Relaxed structures: Pb(001) on Ti-ended Ti2SnC(0001) (211 MAX structure)

The metal film is strained to fit the substrate, and the learned potential PET-MAD placed it. DFT then relaxed the substrate's upper half and the film's two nearest planes, with the rest of the film rigid.

The interface (26 C, 36 Pb, 26 Sn and 52 Ti atoms), relaxed in r2SCAN+rVV10:
140
Lattice="6.3122 5.4666 0 -11.0464 8.1998 0 0 0 32.6821" pbc="T T F"
Sn 0.005 1.819 5.5
Sn -4.729 4.552 5.5
Sn -1.573 4.552 5.5
Sn 1.583 4.552 5.5
Sn 4.739 4.552 5.5
Sn -9.463 7.286 5.5
Sn -6.307 7.286 5.5
Sn -3.151 7.286 5.5
Sn 0.005 7.286 5.5
Sn 3.161 7.286 5.5
Sn -7.885 10.019 5.5
Sn -4.729 10.019 5.5
Sn -1.573 10.019 5.5
Ti -3.156 3.644 7.999
Ti 0 3.644 7.999
Ti 3.156 3.644 7.999
Ti -7.89 6.378 7.999
Ti -4.734 6.378 7.999
Ti -1.578 6.378 7.999
Ti 1.578 6.378 7.999
Ti 4.734 6.378 7.999
Ti -9.468 9.111 7.999
Ti -6.312 9.111 7.999
Ti -3.156 9.111 7.999
Ti 0 9.111 7.999
Ti -4.734 11.844 7.999
C 0 0 9.098
C -1.578 2.733 9.098
C 1.578 2.733 9.098
C -6.312 5.467 9.098
C -3.156 5.467 9.098
C 0 5.467 9.098
C 3.156 5.467 9.098
C -7.891 8.2 9.098
C -4.735 8.2 9.098
C -1.578 8.2 9.098
C 1.578 8.2 9.098
C -6.313 10.933 9.098
C -3.156 10.933 9.098
Ti 0 1.822 10.214
Ti -4.734 4.556 10.214
Ti -1.578 4.556 10.214
Ti 1.578 4.556 10.214
Ti 4.734 4.556 10.214
Ti -9.468 7.289 10.214
Ti -6.312 7.289 10.214
Ti -3.156 7.289 10.214
Ti 0 7.289 10.214
Ti 3.156 7.289 10.214
Ti -7.89 10.022 10.214
Ti -4.734 10.022 10.214
Ti -1.578 10.022 10.214
Sn 0.003 3.647 12.514
Sn 3.159 3.639 12.517
Sn -3.155 3.655 12.521
Sn -7.882 6.375 12.537
Sn -4.73 6.384 12.535
Sn -1.577 6.39 12.528
Sn 1.579 6.383 12.517
Sn 4.738 6.377 12.513
Sn -9.462 9.101 12.521
Sn -6.303 9.105 12.534
Sn -3.153 9.115 12.539
Sn 0.002 9.12 12.534
Sn -4.727 11.835 12.529
Ti 0.008 1.819 14.821
Ti -1.565 4.574 14.83
Ti 1.587 4.564 14.824
Ti 4.732 4.553 14.823
Ti 0.008 7.305 14.849
Ti 3.165 7.303 14.818
Ti -7.89 10.018 14.836
Ti -4.725 4.572 14.862
Ti -9.456 7.275 14.855
Ti -6.303 7.278 14.878
Ti -3.159 7.298 14.875
Ti -4.729 10.012 14.88
Ti -1.579 10.023 14.879
C -1.558 2.746 15.907
C 1.577 2.735 15.936
C 0.031 5.474 15.936
C 3.162 5.481 15.936
C 6.306 5.46 15.948
C 1.604 8.211 15.945
C -6.301 5.463 16.009
C -3.137 5.471 15.984
C -7.89 8.2 15.984
C -4.734 8.19 16.011
C -1.583 8.201 16.001
C -6.33 10.941 15.963
C -3.154 10.929 16.006
Ti -3.11 3.639 17.036
Ti 0.016 3.655 17.02
Ti 3.145 3.659 17.02
Ti -1.534 6.361 17.049
Ti 1.608 6.401 17.039
Ti 4.737 6.397 17.006
Ti -9.48 9.112 17.032
Ti -4.764 11.863 17.033
Ti -7.886 6.372 17.088
Ti -4.713 6.371 17.102
Ti -6.336 9.126 17.053
Ti -3.155 9.1 17.109
Ti 0.024 9.101 17.058
Pb -8.417 10.193 19.443
Pb -3.391 12.612 19.43
Pb -1.324 2.588 19.461
Pb 4.354 4.756 19.46
Pb 0.443 5.458 19.534
Pb -2.815 6.84 19.542
Pb -5.999 7.711 19.542
Pb 1.729 8.834 19.5
Pb -1.376 9.969 19.505
Pb -6.294 10.222 21.94
Pb -4.643 5.742 21.995
Pb 3.095 6.513 21.999
Pb -3.112 9.029 22
Pb -1.496 4.524 22.081
Pb -7.874 6.866 22.05
Pb 1.584 3.241 22.159
Pb 0.094 7.975 22.151
Pb -4.818 13.565 22.158
Pb -0.855 2.245 24.563
Pb -4.011 3.459 24.563
Pb 3.879 4.37 24.563
Pb 0.723 5.585 24.563
Pb -2.433 6.8 24.563
Pb -5.589 8.015 24.563
Pb -8.745 9.23 24.563
Pb -0.855 10.141 24.563
Pb -4.011 11.356 24.563
Pb 1.512 3.308 27.04
Pb -1.644 4.522 27.04
Pb 6.246 5.433 27.04
Pb -4.8 5.737 27.04
Pb 3.09 6.648 27.04
Pb -7.956 6.952 27.04
Pb -0.066 7.863 27.04
Pb -3.222 9.078 27.04
Pb -6.378 10.293 27.04

The strained film alone (36 Pb atoms), relaxed in r2SCAN+rVV10:
36
Lattice="6.3122 5.4666 0 -11.0464 8.1998 0 0 0 32.6821" pbc="T T F"
Pb -3.922 3.518 19.616
Pb -2.403 6.78 19.643
Pb -5.607 7.956 19.65
Pb -8.731 9.188 19.613
Pb -0.851 10.173 19.645
Pb -3.944 11.469 19.601
Pb -0.849 2.162 19.67
Pb 3.874 4.346 19.653
Pb 0.771 5.593 19.665
Pb 1.508 3.267 21.916
Pb -1.593 4.528 21.922
Pb -4.792 5.712 21.928
Pb 3.095 6.642 21.913
Pb -7.933 6.945 21.941
Pb -0.034 7.88 21.877
Pb -3.215 9.087 21.894
Pb -6.351 10.283 21.89
Pb -4.779 13.608 21.955
Pb -0.855 2.245 24.563
Pb -4.011 3.459 24.563
Pb 3.879 4.37 24.563
Pb 0.723 5.585 24.563
Pb -2.433 6.8 24.563
Pb -5.589 8.015 24.563
Pb -8.745 9.23 24.563
Pb -0.855 10.141 24.563
Pb -4.011 11.356 24.563
Pb 1.512 3.308 27.04
Pb -1.644 4.522 27.04
Pb 6.246 5.433 27.04
Pb -4.8 5.737 27.04
Pb 3.09 6.648 27.04
Pb -7.956 6.952 27.04
Pb -0.066 7.863 27.04
Pb -3.222 9.078 27.04
Pb -6.378 10.293 27.04

The substrate's slab alone (26 C, 26 Sn and 52 Ti atoms), relaxed in r2SCAN+rVV10:
104
Lattice="6.3122 5.4666 0 -11.0464 8.1998 0 0 0 32.6821" pbc="T T F"
Sn 0.005 1.819 5.5
Sn -4.729 4.552 5.5
Sn -1.573 4.552 5.5
Sn 1.583 4.552 5.5
Sn 4.739 4.552 5.5
Sn -9.463 7.286 5.5
Sn -6.307 7.286 5.5
Sn -3.151 7.286 5.5
Sn 0.005 7.286 5.5
Sn 3.161 7.286 5.5
Sn -7.885 10.019 5.5
Sn -4.729 10.019 5.5
Sn -1.573 10.019 5.5
Ti -3.156 3.644 7.999
Ti 0 3.644 7.999
Ti 3.156 3.644 7.999
Ti -7.89 6.378 7.999
Ti -4.734 6.378 7.999
Ti -1.578 6.378 7.999
Ti 1.578 6.378 7.999
Ti 4.734 6.378 7.999
Ti -9.468 9.111 7.999
Ti -6.312 9.111 7.999
Ti -3.156 9.111 7.999
Ti 0 9.111 7.999
Ti -4.734 11.844 7.999
C 0 0 9.098
C -1.578 2.733 9.098
C 1.578 2.733 9.098
C -6.312 5.467 9.098
C -3.156 5.467 9.098
C 0 5.467 9.098
C 3.156 5.467 9.098
C -7.891 8.2 9.098
C -4.735 8.2 9.098
C -1.578 8.2 9.098
C 1.578 8.2 9.098
C -6.313 10.933 9.098
C -3.156 10.933 9.098
Ti 0 1.822 10.214
Ti -4.734 4.556 10.214
Ti -1.578 4.556 10.214
Ti 1.578 4.556 10.214
Ti 4.734 4.556 10.214
Ti -9.468 7.289 10.214
Ti -6.312 7.289 10.214
Ti -3.156 7.289 10.214
Ti 0 7.289 10.214
Ti 3.156 7.289 10.214
Ti -7.89 10.022 10.214
Ti -4.734 10.022 10.214
Ti -1.578 10.022 10.214
Sn -3.156 3.644 12.525
Sn 0 3.644 12.525
Sn 3.156 3.644 12.525
Sn -7.89 6.378 12.525
Sn -4.734 6.378 12.525
Sn -1.578 6.378 12.525
Sn 1.578 6.378 12.525
Sn 4.734 6.378 12.525
Sn -9.468 9.111 12.525
Sn -6.312 9.111 12.525
Sn -3.156 9.111 12.525
Sn 0 9.111 12.525
Sn -4.734 11.844 12.525
Ti 0 1.822 14.841
Ti -4.734 4.555 14.841
Ti -1.578 4.555 14.841
Ti 1.578 4.555 14.841
Ti 4.734 4.555 14.841
Ti -9.468 7.288 14.841
Ti -6.312 7.288 14.841
Ti -3.156 7.288 14.841
Ti 0 7.288 14.841
Ti 3.156 7.288 14.841
Ti -7.89 10.022 14.841
Ti -4.734 10.022 14.841
Ti -1.578 10.022 14.841
C 0 0 15.992
C -1.578 2.733 15.992
C 1.578 2.733 15.992
C -6.312 5.467 15.992
C -3.156 5.466 15.992
C 0 5.466 15.992
C 3.156 5.467 15.992
C -7.89 8.2 15.992
C -4.734 8.2 15.992
C -1.578 8.2 15.992
C 1.578 8.2 15.992
C -6.312 10.933 15.992
C -3.156 10.933 15.992
Ti -3.156 3.644 17.037
Ti 0 3.644 17.037
Ti 3.156 3.644 17.037
Ti -7.89 6.378 17.037
Ti -4.734 6.378 17.037
Ti -1.578 6.378 17.037
Ti 1.578 6.378 17.037
Ti 4.734 6.378 17.037
Ti -9.468 9.111 17.037
Ti -6.312 9.111 17.037
Ti -3.156 9.111 17.037
Ti 0 9.111 17.037
Ti -4.734 11.844 17.037

The strained film alone (36 Pb atoms), relaxed in r2SCAN+rVV10:
36
Lattice="6.3122 5.4666 0 -11.0464 8.1998 0 0 0 32.6821" pbc="T T F"
Pb -0.49 2.245 19.331
Pb -3.646 3.46 19.331
Pb 4.244 4.371 19.331
Pb 1.088 5.586 19.331
Pb -2.068 6.801 19.331
Pb -5.224 8.016 19.331
Pb -8.38 9.23 19.331
Pb -0.49 10.141 19.331
Pb -3.646 11.356 19.331
Pb 1.873 3.309 21.615
Pb -1.283 4.524 21.615
Pb -4.439 5.739 21.615
Pb 3.451 6.65 21.615
Pb -7.596 6.953 21.615
Pb 0.295 7.864 21.615
Pb -10.752 8.168 21.615
Pb -2.861 9.079 21.615
Pb -6.017 10.294 21.615
Pb -0.491 2.248 24.231
Pb -3.647 3.463 24.231
Pb 4.243 4.374 24.231
Pb 1.087 5.589 24.231
Pb -2.069 6.804 24.231
Pb -5.225 8.018 24.231
Pb -8.381 9.233 24.231
Pb -0.491 10.144 24.231
Pb -3.647 11.359 24.231
Pb 1.876 3.311 26.708
Pb -1.28 4.526 26.708
Pb -4.436 5.741 26.708
Pb 3.454 6.652 26.708
Pb -7.592 6.955 26.708
Pb 0.298 7.866 26.708
Pb -10.748 8.17 26.708
Pb -2.858 9.081 26.708
Pb -6.014 10.296 26.708
